Relaxed structures: In0.75Ga0.25As/In0.5Ga0.5As0.8125P0.1875 on In0.5Al0.5As(001)

Each layer is strained to the substrate's lattice, and an alloy is one quasirandom cell.

Bulk In0.5Ga0.5As0.8125P0.1875, strained in its (001) plane (13 As, 8 Ga, 8 In and 3 P atoms), relaxed in r2SCAN+rVV10:
32
Lattice="8.3099 0 0 0 8.3099 0 0 0 11.5522" pbc="T T T"
Ga 8.271 4.233 0.623
Ga 4.192 4.196 0.68
In 8.239 8.232 0.673
Ga 4.238 8.256 0.73
As 2.062 4.177 1.94
As 6.246 4.274 2.06
As 2.176 8.301 2.051
P 6.14 8.188 2.163
In 2.113 2.12 3.547
In 6.2 2.067 3.515
Ga 6.235 6.242 3.548
In 2.065 6.202 3.588
P 8.184 6.24 4.919
As 8.303 2.067 5.042
As 4.269 6.139 5.038
As 4.165 2.183 5.166
In 8.263 4.233 6.492
In 8.263 8.228 6.509
Ga 4.201 4.21 6.555
In 4.189 8.269 6.571
As 2.163 4.275 7.938
As 6.146 4.168 8.055
As 2.051 8.186 8.057
As 6.248 8.299 8.171
In 2.107 2.105 9.436
Ga 6.209 2.112 9.448
Ga 2.063 6.197 9.47
Ga 6.251 6.196 9.476
P 8.306 6.13 10.74
As 8.205 2.175 10.847
As 4.165 6.234 10.837
As 4.268 2.065 10.952

A superlattice of the two layers (43 As, 17 Ga, 31 In and 5 P atoms), relaxed in r2SCAN:
96
Lattice="8.3099 0 0 0 8.3099 0 0 0 35.5849" pbc="T T T"
In 8.278 4.226 0.727
In 8.288 8.241 0.74
In 4.161 8.295 0.727
Ga 4.181 4.189 0.753
As 2.178 4.208 2.182
As 6.126 4.174 2.23
As 2.085 8.273 2.285
As 6.212 8.303 2.306
In 2.133 2.109 3.763
In 6.178 2.102 3.816
In 6.168 6.22 3.85
In 2.148 6.213 3.879
As 0.012 2.094 5.271
As 8.295 6.227 5.336
As 4.143 2.085 5.464
As 4.181 6.236 5.548
Ga 4.169 0.035 6.874
In 8.287 0.031 6.862
Ga 4.171 4.13 6.87
In 8.285 4.134 6.864
As 2.179 0.005 8.289
As 2.173 4.154 8.268
As 6.121 0.102 8.378
As 6.13 4.06 8.358
In 2.128 2.092 9.845
Ga 6.167 2.095 9.841
In 2.144 6.221 9.842
In 6.175 6.222 9.845
As 8.207 2.079 11.223
As 0.008 6.237 11.327
As 4.246 2.16 11.387
As 4.157 6.145 11.495
In 4.173 0.027 12.917
In 8.293 0.034 12.856
Ga 4.173 4.123 12.874
In 8.305 4.126 12.854
As 2.187 4.104 14.325
As 6.135 4.139 14.33
As 2.062 0.037 14.439
As 6.252 0.008 14.467
In 2.118 6.197 15.912
In 6.206 6.185 15.944
In 2.126 2.102 16.027
In 6.199 2.118 15.978
As 8.292 2.175 17.521
As 0.011 6.126 17.456
As 4.192 2.058 17.648
As 4.158 6.236 17.558
Ga 4.174 4.183 18.932
Ga 8.296 4.174 18.913
Ga 4.219 8.261 18.99
In 8.257 8.282 18.955
As 2.074 4.169 20.235
As 6.239 4.246 20.308
As 2.182 8.299 20.342
P 6.134 8.199 20.412
In 2.129 2.116 21.835
In 6.188 2.061 21.789
Ga 6.237 6.235 21.785
In 2.063 6.198 21.869
P 8.174 6.235 23.177
As 8.301 2.064 23.301
As 4.279 6.133 23.294
As 4.172 2.178 23.452
Ga 4.207 4.212 24.822
In 8.259 4.227 24.751
In 8.257 8.225 24.766
In 4.192 8.256 24.832
As 2.163 4.274 26.194
As 6.149 4.168 26.319
As 2.05 8.183 26.308
As 6.248 8.299 26.43
In 2.11 2.101 27.689
Ga 6.209 2.11 27.709
Ga 2.061 6.196 27.721
Ga 6.254 6.199 27.73
P 8.306 6.134 28.987
As 8.207 2.174 29.1
As 4.166 6.236 29.085
As 4.269 2.064 29.209
Ga 8.27 4.24 30.416
Ga 4.195 4.202 30.481
In 8.241 8.23 30.475
Ga 4.24 8.251 30.536
As 2.057 4.183 31.728
As 2.174 8.297 31.849
As 6.253 4.281 31.861
P 6.146 8.181 31.969
In 2.098 2.127 33.325
In 6.213 2.069 33.299
In 2.055 6.198 33.383
Ga 6.239 6.24 33.369
P 8.196 6.241 34.744
As 8.305 2.072 34.841
As 4.248 6.131 34.835
As 4.162 2.196 34.913
